Relaxed point defects in SrSn2P2 (R-3m)

Each is one defect in a periodic cell, named by the atoms that it adds and removes. Nearby atoms may have rearranged, and its site needn't be the most stable one. Unless it was free, the lattice is the bulk crystal's, which may come from another functional.

One Sr vacancy (P38Sn38Sr18, charge -2), relaxed in r2SCAN+rVV10:
94
Lattice="4.1122 -9.4967 8.7877 -10.2805 -5.9355 8.7877 4.1122 -11.8709 -8.7877" pbc="T T T"
P 2.063 -13.045 -6.813
Sn 4.114 -14.207 -5.539
Sn 2.082 -10.697 -5.54
Sn -2.096 -15.458 -3.256
Sn 2.039 -15.456 -3.233
Sn -0.025 -11.894 -3.235
Sn 4.093 -11.881 -3.232
Sn 2.036 -8.31 -3.243
P -0.015 -16.644 -1.928
P 4.12 -16.648 -1.938
P -2.073 -13.082 -1.923
P 2.051 -13.078 -1.931
P -0.008 -9.507 -1.934
P 2.047 -5.921 -1.941
Sr 6.211 -17.897 0.001
Sr -2.155 -17.809 -0.002
Sr 2.052 -17.82 0.001
Sr -4.16 -14.335 -0.002
Sr -0.018 -14.263 0.002
Sr 4.119 -14.275 0.003
Sr -2.07 -10.703 0.002
Sr 2.053 -10.686 0.003
Sr -0.007 -7.1 -0.001
P -0.016 -18.978 1.944
P 4.117 -18.993 1.949
P 2.051 -15.432 1.942
P -4.117 -11.887 1.945
P -0.005 -11.866 1.945
P 4.117 -11.872 1.938
P -2.059 -8.305 1.934
P 2.055 -8.293 1.938
P 0.002 -4.722 1.945
P -4.11 -18.984 1.995
P -6.168 -15.427 1.991
P -2.068 -15.434 1.957
Sn 2.06 -20.171 3.235
Sn 0.004 -16.618 3.242
Sn 4.127 -16.608 3.247
Sn -2.055 -13.058 3.244
Sn 2.068 -13.048 3.246
Sn -4.105 -9.499 3.235
Sn 0.013 -9.484 3.244
Sn -2.041 -5.923 3.238
Sn 2.072 -5.917 3.243
Sn -2.088 -20.152 3.26
Sn -4.135 -16.634 3.255
Sn -6.164 -13.103 3.261
Sn -4.128 -21.384 5.545
Sn -0.015 -21.378 5.549
Sn -2.07 -17.818 5.544
Sn -4.125 -14.254 5.542
Sn -0.001 -14.244 5.544
Sn 4.107 -14.198 5.526
Sn -6.183 -10.694 5.541
Sn -2.06 -10.684 5.546
Sn 2.078 -10.668 5.533
Sn 0.031 -7.149 5.528
Sn 2.049 -17.803 5.553
Sn -4.116 -7.131 5.553
P -2.059 -22.58 6.843
P -6.174 -15.43 6.85
P -2.052 -15.435 6.844
P 2.06 -15.415 6.842
P -4.108 -11.87 6.846
P 0.011 -11.868 6.83
P 4.111 -11.875 6.797
P -6.174 -8.309 6.839
P -2.04 -8.324 6.845
P 2.053 -8.318 6.793
P -4.112 -19.009 6.851
P 0.003 -18.997 6.854
Sr -2.05 -20.202 8.789
Sr -4.11 -16.616 8.785
Sr 0.013 -16.599 8.786
Sr -6.175 -13.027 8.785
Sr -2.039 -13.039 8.786
Sr 2.103 -12.966 8.79
Sr -4.109 -9.481 8.787
Sr 0.098 -9.494 8.79
Sr -8.266 -9.405 8.787
P -4.104 -21.381 10.729
P -2.048 -17.795 10.722
P -4.107 -14.224 10.719
P 0.016 -14.22 10.711
P -6.177 -10.654 10.726
P -2.042 -10.657 10.717
Sn -4.093 -18.991 12.03
Sn -6.15 -15.421 12.02
Sn -2.032 -15.408 12.023
Sn -4.096 -11.845 12.021
Sn 0.04 -11.843 12.044
Sn -4.139 -16.604 14.328
Sn -6.171 -13.095 14.327
P -4.12 -14.256 15.601

One Sn vacancy (P38Sn37Sr19, charge -2), relaxed in r2SCAN+rVV10:
94
Lattice="4.1122 -9.4967 8.7877 -10.2805 -5.9355 8.7877 4.1122 -11.8709 -8.7877" pbc="T T T"
Sr 4.111 -11.868 -8.777
P 2.05 -13.058 -6.868
Sn 4.128 -14.234 -5.506
Sn 2.083 -10.679 -5.504
Sn -2.056 -15.447 -3.234
Sn 2.028 -15.361 -3.195
Sn 0.054 -11.945 -3.19
Sn 2.135 -8.332 -3.201
P -0.009 -16.657 -1.933
P 4.117 -16.621 -1.943
P -2.076 -13.078 -1.936
P 1.968 -13.123 -1.884
P 0.019 -9.507 -1.937
P 2.044 -5.915 -1.944
Sr 4.112 -14.205 -0.082
Sr 2.096 -10.71 -0.085
Sr -2.055 -17.812 0.023
Sr 2.079 -17.799 0.021
Sr 6.17 -17.796 0.003
Sr -4.106 -14.259 0.019
Sr -0.024 -14.273 0.026
Sr -2.033 -10.689 -0.001
Sr 0.011 -7.12 0.006
P -4.102 -19 1.926
P 0.027 -18.989 1.949
P -6.175 -15.41 1.923
P 0.014 -11.867 1.947
P 4.121 -11.862 1.939
P -2.048 -8.294 1.943
P 2.06 -8.301 1.94
P 4.151 -19.001 1.97
P -2.093 -15.465 1.986
P 2.072 -15.435 1.953
P -4.078 -11.869 1.961
P 0.006 -4.711 1.965
Sn -2.047 -20.159 3.246
Sn -6.157 -13.062 3.233
Sn 2.072 -13.06 3.232
Sn -4.098 -9.486 3.236
Sn 0.019 -9.49 3.238
Sn 2.089 -20.185 3.267
Sn -4.126 -16.627 3.298
Sn 0.019 -16.63 3.264
Sn 4.148 -16.614 3.262
Sn -2.046 -13.061 3.268
Sn -2.044 -5.908 3.259
Sn 2.077 -5.916 3.26
Sn 2.082 -17.832 5.547
Sn -0.023 -14.269 5.541
Sn 4.104 -14.249 5.541
Sn -6.176 -10.687 5.546
Sn -2.067 -10.684 5.541
Sn 2.041 -10.693 5.538
Sn -4.12 -7.121 5.546
Sn -0.008 -7.103 5.543
Sn -0.003 -21.391 5.553
Sn -4.089 -21.296 5.589
Sn -2.109 -17.877 5.587
Sn -4.198 -14.27 5.585
P -2.037 -22.595 6.84
P 0.041 -19.009 6.839
P -2.057 -15.444 6.844
P 2.061 -15.444 6.842
P -0.002 -11.881 6.842
P 4.112 -11.876 6.842
P -4.095 -11.846 6.842
P -6.166 -8.314 6.846
P -2.05 -8.308 6.848
P 2.055 -8.316 6.838
P -4.014 -19.056 6.897
P -6.165 -15.332 6.898
Sr -4.143 -16.642 8.698
Sr -2.015 -20.2 8.792
Sr 0 -16.629 8.782
Sr -2.062 -13.068 8.783
Sr 2.057 -13.062 8.792
Sr -6.162 -13.029 8.795
Sr -8.218 -9.492 8.794
Sr -4.106 -9.49 8.795
Sr 0.007 -9.495 8.794
P -4.111 -21.347 10.729
P -2.058 -17.793 10.727
P -4.105 -14.249 10.732
P -0.002 -14.242 10.733
P -6.156 -10.659 10.749
P -2.053 -10.679 10.732
Sn -4.102 -18.988 12.022
Sn -6.161 -15.427 12.02
Sn -2.047 -15.431 12.028
Sn -4.097 -11.87 12.029
Sn 0.03 -11.855 12.027
Sn -4.118 -16.632 14.327
Sn -6.168 -13.069 14.331
P -4.112 -14.267 15.631
